Relaxed surfaces of Sr4Ru7Sb8 (C2/m)

Miller indices refer to the conventional cell with roughly a = 12.6 Å, b = 12.5 Å, c = 11.1 Å, beta = 89.8°. A slab's termination, or an adsorbate's site, needn't be the most stable one. Unless it was free, the lattice is the bulk crystal's, which may come from another functional.

A (001) slab (14 Ru, 16 Sb and 8 Sr atoms), relaxed in RPBE with the first 12 atoms held:
38
Lattice="9.0416 0 0 0.0723 9.0413 0 0 0 26.798" pbc="T T F"
Sb 3.427 3.4 11.873
Sb 7.945 3.396 11.924
Sb 3.459 7.917 11.924
Sb 7.982 7.919 11.939
Sr 1.143 1.134 13.388
Sr 5.678 1.085 13.495
Sr 1.13 5.67 13.495
Sr 5.758 5.712 13.541
Sb 3.438 3.41 14.972
Sb 7.973 3.219 15.188
Sb 3.283 7.947 15.188
Sb 8.101 8.036 15.296
Sr 7.943 3.404 8.237
Sr 3.468 7.916 8.237
Sr 7.967 7.904 8.28
Sb 1.175 1.166 9.176
Sb 5.63 1.176 9.165
Sb 1.221 5.62 9.165
Sb 5.67 5.625 9.173
Ru 3.404 1.126 10.606
Ru 7.923 1.131 10.582
Ru 1.154 3.394 10.606
Ru 5.699 3.395 10.608
Ru 3.441 5.671 10.608
Ru 7.969 5.66 10.575
Ru 1.194 7.914 10.582
Ru 5.723 7.924 10.575
Ru 7.883 5.601 16.222
Ru 5.664 7.838 16.222
Ru 3.462 1.213 16.304
Ru 5.665 3.434 16.319
Ru 1.24 3.452 16.304
Ru 3.479 5.637 16.319
Sb 0.997 0.989 17.171
Sb 5.834 1.08 17.451
Sb 1.126 5.825 17.451
Sb 5.728 5.682 17.733
Sr 3.35 3.323 18.629

A (001) slab (14 Ru, 16 Sb and 8 Sr atoms), relaxed in RPBE with the first 20 atoms held:
38
Lattice="9.0416 0 0 0.0723 9.0413 0 0 0 26.798" pbc="T T F"
Sr 7.943 3.404 6.987
Sr 3.468 7.916 6.987
Sr 7.967 7.904 7.03
Sb 1.175 1.166 7.926
Sb 5.63 1.176 7.915
Sb 1.221 5.62 7.915
Sb 5.67 5.625 7.923
Ru 7.923 1.131 9.332
Ru 7.969 5.66 9.325
Ru 1.194 7.914 9.332
Ru 5.723 7.924 9.325
Ru 3.404 1.126 9.356
Ru 1.154 3.394 9.356
Ru 5.699 3.395 9.358
Ru 3.441 5.671 9.358
Sb 3.427 3.4 10.623
Sb 7.945 3.396 10.674
Sb 3.459 7.917 10.674
Sb 7.982 7.919 10.689
Sr 1.143 1.134 12.138
Sr 5.678 1.052 12.318
Sr 1.097 5.67 12.318
Sr 5.76 5.714 12.362
Sb 3.461 3.434 13.716
Sb 7.922 3.131 14.009
Sb 3.194 7.897 14.009
Sb 8.119 8.055 14.223
Ru 3.428 1.206 15.041
Ru 1.233 3.418 15.041
Ru 7.852 5.558 15.014
Ru 5.62 7.807 15.014
Ru 5.631 3.407 15.132
Ru 3.452 5.604 15.132
Sb 0.98 0.972 15.965
Sb 5.767 1.045 16.25
Sb 1.092 5.758 16.25
Sb 5.701 5.655 16.535
Sr 3.305 3.279 17.409

A (001) slab with H added as an adsorbate (1 H, 14 Ru, 16 Sb and 8 Sr atoms), relaxed in RPBE with the first 19 atoms held:
39
Lattice="9.0416 0 0 0.0723 9.0413 0 0 0 26.798" pbc="T T F"
Sr 3.35 3.323 6.919
Sb 5.728 5.682 7.815
Sb 5.834 1.08 8.097
Sb 1.126 5.825 8.097
Sb 0.997 0.989 8.377
Ru 3.462 1.213 9.244
Ru 5.665 3.434 9.229
Ru 1.24 3.452 9.244
Ru 3.479 5.637 9.229
Ru 7.883 5.601 9.326
Ru 5.664 7.838 9.326
Sb 8.101 8.036 10.252
Sb 7.973 3.219 10.36
Sb 3.283 7.947 10.36
Sb 3.438 3.41 10.576
Sr 5.758 5.712 12.007
Sr 5.678 1.085 12.053
Sr 1.13 5.67 12.053
Sr 1.143 1.134 12.16
Sb 3.485 7.977 13.645
Sb 3.444 3.367 13.707
Sb 7.952 3.38 13.66
Sb 7.983 7.943 13.686
Ru 3.454 5.687 14.872
Ru 3.417 1.137 15.042
Ru 7.933 1.141 15.036
Ru 1.164 3.376 14.961
Ru 5.712 3.371 14.969
Ru 7.979 5.656 14.973
Ru 1.216 7.947 14.995
Ru 5.728 7.954 15.023
Sb 1.263 5.625 16.305
Sb 5.65 5.622 16.305
Sb 1.15 1.18 16.445
Sb 5.679 1.187 16.47
Sr 3.472 7.921 17.336
Sr 7.982 7.703 17.512
Sr 7.966 3.647 17.602
H 7.975 5.698 18.952

A (001) slab with H added as an adsorbate (1 H, 14 Ru, 16 Sb and 8 Sr atoms), relaxed in RPBE with the first 20 atoms held:
39
Lattice="9.0416 0 0 0.0723 9.0413 0 0 0 26.798" pbc="T T F"
Sr 7.943 3.404 6.987
Sr 3.468 7.916 6.987
Sr 7.967 7.904 7.03
Sb 1.175 1.166 7.926
Sb 5.63 1.176 7.915
Sb 1.221 5.62 7.915
Sb 5.67 5.625 7.923
Ru 7.923 1.131 9.332
Ru 7.969 5.66 9.325
Ru 1.194 7.914 9.332
Ru 5.723 7.924 9.325
Ru 3.404 1.126 9.356
Ru 1.154 3.394 9.356
Ru 5.699 3.395 9.358
Ru 3.441 5.671 9.358
Sb 3.427 3.4 10.623
Sb 7.945 3.396 10.674
Sb 3.459 7.917 10.674
Sb 7.982 7.919 10.689
Sr 1.143 1.134 12.138
Sr 5.676 1.05 12.321
Sr 1.108 5.676 12.329
Sr 5.759 5.724 12.366
Sb 3.459 3.388 13.73
Sb 7.928 3.152 13.987
Sb 3.215 7.933 14.039
Sb 8.136 8.067 14.203
Ru 1.227 3.435 15.048
Ru 7.861 5.569 15.009
Ru 5.652 7.821 15.01
Ru 5.639 3.403 15.123
Ru 3.459 5.599 15.08
Ru 3.397 1.187 15.216
Sb 0.854 1.028 16.003
Sb 1.109 5.781 16.234
Sb 5.86 1.056 16.263
Sb 5.7 5.66 16.509
H 3.252 0.654 16.76
Sr 3.312 3.313 17.437

A (001) slab with H added as an adsorbate (1 H, 14 Ru, 16 Sb and 8 Sr atoms), relaxed in RPBE with the first 20 atoms held:
39
Lattice="9.0416 0 0 0.0723 9.0413 0 0 0 26.798" pbc="T T F"
Sr 7.943 3.404 6.987
Sr 3.468 7.916 6.987
Sr 7.967 7.904 7.03
Sb 1.175 1.166 7.926
Sb 5.63 1.176 7.915
Sb 1.221 5.62 7.915
Sb 5.67 5.625 7.923
Ru 7.923 1.131 9.332
Ru 7.969 5.66 9.325
Ru 1.194 7.914 9.332
Ru 5.723 7.924 9.325
Ru 3.404 1.126 9.356
Ru 1.154 3.394 9.356
Ru 5.699 3.395 9.358
Ru 3.441 5.671 9.358
Sb 3.427 3.4 10.623
Sb 7.945 3.396 10.674
Sb 3.459 7.917 10.674
Sb 7.982 7.919 10.689
Sr 1.143 1.134 12.138
Sr 5.68 1.046 12.33
Sr 1.091 5.678 12.329
Sr 5.764 5.725 12.365
Sb 3.45 3.484 13.709
Sb 7.922 3.137 13.995
Sb 3.226 7.881 14.036
Sb 8.132 8.056 14.217
Ru 3.439 1.232 14.985
Ru 7.863 5.555 14.989
Ru 5.661 7.793 15.036
Ru 1.238 3.413 15.05
Ru 5.614 3.426 15.117
Ru 3.419 5.657 15.3
Sb 1.01 0.965 15.949
Sb 5.764 1.062 16.227
Sb 0.993 5.642 16.418
Sb 5.762 5.64 16.583
H 3.239 6.647 16.568
Sr 3.328 3.243 17.444

A (001) slab with CH3 added as an adsorbate (1 C, 3 H, 14 Ru, 16 Sb and 8 Sr atoms), relaxed in RPBE with the first 19 atoms held:
42
Lattice="9.0416 0 0 0.0723 9.0413 0 0 0 26.798" pbc="T T F"
Sr 3.35 3.323 6.919
Sb 5.728 5.682 7.815
Sb 5.834 1.08 8.097
Sb 1.126 5.825 8.097
Sb 0.997 0.989 8.377
Ru 3.462 1.213 9.244
Ru 5.665 3.434 9.229
Ru 1.24 3.452 9.244
Ru 3.479 5.637 9.229
Ru 7.883 5.601 9.326
Ru 5.664 7.838 9.326
Sb 8.101 8.036 10.252
Sb 7.973 3.219 10.36
Sb 3.283 7.947 10.36
Sb 3.438 3.41 10.576
Sr 5.758 5.712 12.007
Sr 5.678 1.085 12.053
Sr 1.13 5.67 12.053
Sr 1.143 1.134 12.16
Sb 3.484 7.87 13.647
Sb 3.443 3.468 13.707
Sb 7.953 3.461 13.661
Sb 7.98 7.895 13.689
Ru 3.416 1.136 14.861
Ru 7.929 1.158 14.956
Ru 1.166 3.445 14.964
Ru 5.712 3.443 14.968
Ru 1.213 7.903 14.996
Ru 5.726 7.911 15.028
Ru 3.454 5.685 15.055
Ru 7.979 5.673 15.066
Sb 1.22 1.189 16.281
Sb 5.602 1.201 16.306
Sb 1.194 5.635 16.474
Sb 5.721 5.631 16.477
Sr 3.472 7.936 17.339
Sr 7.992 8.164 17.528
Sr 7.952 3.145 17.613
C 7.966 1.042 19.558
H 8.834 0.434 19.903
H 7.06 0.507 19.926
H 8.016 1.919 20.243

A (001) slab with CH3 added as an adsorbate (1 C, 3 H, 14 Ru, 16 Sb and 8 Sr atoms), relaxed in RPBE with the first 20 atoms held:
42
Lattice="9.0416 0 0 0.0723 9.0413 0 0 0 26.798" pbc="T T F"
Sr 7.943 3.404 6.987
Sr 3.468 7.916 6.987
Sr 7.967 7.904 7.03
Sb 1.175 1.166 7.926
Sb 5.63 1.176 7.915
Sb 1.221 5.62 7.915
Sb 5.67 5.625 7.923
Ru 7.923 1.131 9.332
Ru 7.969 5.66 9.325
Ru 1.194 7.914 9.332
Ru 5.723 7.924 9.325
Ru 3.404 1.126 9.356
Ru 1.154 3.394 9.356
Ru 5.699 3.395 9.358
Ru 3.441 5.671 9.358
Sb 3.427 3.4 10.623
Sb 7.945 3.396 10.674
Sb 3.459 7.917 10.674
Sb 7.982 7.919 10.689
Sr 1.143 1.134 12.138
Sr 5.685 1.062 12.31
Sr 1.108 5.676 12.31
Sr 5.754 5.708 12.359
Sb 3.468 3.44 13.704
Sb 7.953 3.134 14.006
Sb 3.197 7.928 14.006
Sb 8.079 8.015 14.176
Ru 3.479 1.225 15.046
Ru 1.253 3.469 15.046
Ru 7.869 5.557 15.009
Ru 5.62 7.825 15.009
Ru 5.647 3.414 15.106
Ru 3.46 5.62 15.106
Sb 1.017 1.009 16.037
Sb 5.805 1.066 16.247
Sb 1.112 5.796 16.247
Sb 5.703 5.658 16.517
Sr 3.277 3.251 17.431
C 1.239 1.229 18.332
H 2.238 0.93 18.691
H 0.948 2.231 18.691
H 0.52 0.515 18.754

A (001) slab with CH3 added as an adsorbate (1 C, 3 H, 14 Ru, 16 Sb and 8 Sr atoms), relaxed in RPBE with the first 20 atoms held:
42
Lattice="9.0416 0 0 0.0723 9.0413 0 0 0 26.798" pbc="T T F"
Sr 7.943 3.404 6.987
Sr 3.468 7.916 6.987
Sr 7.967 7.904 7.03
Sb 1.175 1.166 7.926
Sb 5.63 1.176 7.915
Sb 1.221 5.62 7.915
Sb 5.67 5.625 7.923
Ru 7.923 1.131 9.332
Ru 7.969 5.66 9.325
Ru 1.194 7.914 9.332
Ru 5.723 7.924 9.325
Ru 3.404 1.126 9.356
Ru 1.154 3.394 9.356
Ru 5.699 3.395 9.358
Ru 3.441 5.671 9.358
Sb 3.427 3.4 10.623
Sb 7.945 3.396 10.674
Sb 3.459 7.917 10.674
Sb 7.982 7.919 10.689
Sr 1.143 1.134 12.138
Sr 5.665 1.053 12.286
Sr 1.103 5.668 12.321
Sr 5.767 5.716 12.336
Sb 3.496 3.431 13.717
Sb 7.908 3.155 14.011
Sb 3.2 7.904 14.028
Sb 8.108 8.043 14.209
Ru 1.241 3.418 15.007
Ru 7.843 5.564 15.032
Ru 5.625 7.776 15.041
Ru 3.404 1.218 15.062
Ru 3.481 5.603 15.129
Ru 5.636 3.425 15.191
Sb 0.961 0.991 15.971
Sb 5.78 1.037 16.204
Sb 1.104 5.743 16.246
Sb 5.704 5.657 16.595
Sr 3.292 3.274 17.421
C 5.769 0.912 18.454
H 4.882 0.354 18.78
H 6.673 0.369 18.757
H 5.807 1.921 18.894

A (001) slab (14 Ru, 16 Sb and 8 Sr atoms), relaxed in RPBE with the first 19 atoms held:
38
Lattice="9.0416 0 0 0.0723 9.0413 0 0 0 26.798" pbc="T T F"
Sr 3.35 3.323 6.919
Sb 5.728 5.682 7.815
Sb 5.834 1.08 8.097
Sb 1.126 5.825 8.097
Sb 0.997 0.989 8.377
Ru 3.462 1.213 9.244
Ru 5.665 3.434 9.229
Ru 1.24 3.452 9.244
Ru 3.479 5.637 9.229
Ru 7.883 5.601 9.326
Ru 5.664 7.838 9.326
Sb 8.101 8.036 10.252
Sb 7.973 3.219 10.36
Sb 3.283 7.947 10.36
Sb 3.438 3.41 10.576
Sr 5.758 5.712 12.007
Sr 5.678 1.085 12.053
Sr 1.13 5.67 12.053
Sr 1.143 1.134 12.16
Sb 3.443 3.417 13.73
Sb 7.95 3.419 13.668
Sb 3.483 7.924 13.669
Sb 7.981 7.921 13.687
Ru 3.417 1.137 14.985
Ru 7.93 1.149 15.011
Ru 1.162 3.409 14.984
Ru 5.711 3.409 14.993
Ru 3.454 5.685 14.995
Ru 7.977 5.666 15.032
Ru 1.211 7.922 15.009
Ru 5.729 7.933 15.037
Sb 1.188 1.179 16.41
Sb 5.638 1.191 16.436
Sb 1.233 5.63 16.434
Sb 5.678 5.632 16.439
Sr 7.983 7.921 17.323
Sr 7.958 3.41 17.366
Sr 3.472 7.932 17.365
